Relaxed point defects in NbO2 (I41/a)

Each is one defect in a periodic cell, named by the atoms that it adds and removes. Nearby atoms may have rearranged, and its site needn't be the most stable one. Unless it was free, the lattice is the bulk crystal's, which may come from another functional.

One interstitial S atom (Nb32O64S, charge +5, atomic moments summing to 0.9 μB), loosely relaxed in r2SCAN:
97
Lattice="-6.8641 -6.8641 -2.9949 -6.8641 6.8641 -2.9949 0 0 -11.9797" pbc="T T T"
O -11.807 0.484 -16.62
Nb -12.063 -1.657 -16.528
O -10.658 -1.581 -15.03
O -7.213 1.841 -14.95
O -7.045 -5.095 -14.921
Nb -8.665 -1.666 -14.851
Nb -12.264 1.385 -14.941
O -9.916 1.732 -14.941
Nb -5.191 -1.791 -13.69
O -4.687 3.146 -13.67
O -8.937 3.812 -13.657
O -5.274 0.307 -13.556
O -8.638 -0.143 -13.501
O -8.739 -3.178 -13.437
O -11.827 0.313 -13.354
O -5.152 -3.813 -13.253
Nb -8.421 1.881 -13.282
S -6.691 3.679 -12.402
O -10.687 -1.73 -12.086
Nb -8.463 -1.636 -12.134
O -3.835 -1.611 -12.105
O -3.219 1.541 -12.134
O -6.425 6.198 -12.056
O -7.266 -5.053 -12.007
O -6.579 -1.772 -11.991
Nb -1.929 -1.671 -11.979
O -9.929 1.757 -12.029
O -7.21 1.191 -11.8
Nb -11.907 1.713 -11.81
Nb -5.171 1.679 -11.811
Nb -8.473 5.177 -11.818
O -8.744 -3.04 -10.651
Nb -5.315 5.136 -10.678
O -5.095 -3.886 -10.596
Nb -1.78 1.689 -10.611
O -1.774 -0.307 -10.525
O -12.014 0.123 -10.463
O -5.178 0.098 -10.519
Nb -5.149 -1.939 -10.354
O -8.826 -0.478 -10.402
Nb -8.626 1.518 -10.361
O -4.972 3.162 -10.378
O -8.732 3.544 -10.41
Nb -8.604 -5.024 -10.283
O -6.963 -5.098 -9.107
Nb -5.006 1.592 -9.13
O -10.723 -1.881 -8.967
O -6.728 -1.834 -9.037
O -3.62 -1.711 -9.011
O -6.531 5.081 -8.976
Nb -8.704 -2.044 -8.932
O -7.113 1.641 -8.946
O -3.093 1.632 -8.915
O -10.081 1.62 -8.808
Nb -8.503 -5.081 -7.68
Nb -5.161 -1.658 -7.66
Nb -5.061 5.02 -7.652
Nb -8.554 1.533 -7.561
O -8.601 -0.433 -7.509
O -1.659 -0.182 -7.451
O -5.202 3.013 -7.485
O -8.5 3.694 -7.524
O -5.087 -3.603 -7.39
Nb -12.044 -1.473 -7.39
O -5.183 0.313 -7.427
O -12.031 0.422 -7.405
O -8.636 -3.118 -7.239
Nb -5.211 -5.173 -6.185
Nb -1.826 -1.743 -6.155
Nb -8.458 5.14 -6.208
O -10.575 -1.661 -6.074
O -7.169 -5.153 -5.97
O -6.568 -1.672 -6.009
O -3.747 -1.628 -5.974
O -7.273 1.687 -5.955
O -9.915 1.874 -5.984
O -6.461 5.092 -5.984
Nb -5.268 1.732 -5.948
O -3.281 1.725 -5.943
Nb -8.481 -1.694 -5.774
O -5.155 -3.73 -4.684
O -8.649 -3.178 -4.483
O -1.552 -0.289 -4.547
O -8.645 -0.196 -4.498
O -5.203 0.349 -4.481
O -8.561 3.842 -4.525
Nb -8.503 -5.213 -4.394
O -5.194 3.013 -4.448
Nb -5.118 -1.755 -4.337
Nb -8.638 1.818 -4.328
O -6.752 -1.714 -3.155
O -3.004 1.522 -3.056
O -6.628 5.135 -3.084
Nb -5.031 -4.748 -2.993
O -3.544 -1.661 -2.943
Nb -4.899 1.698 -2.911
O -1.597 -0.351 -1.54
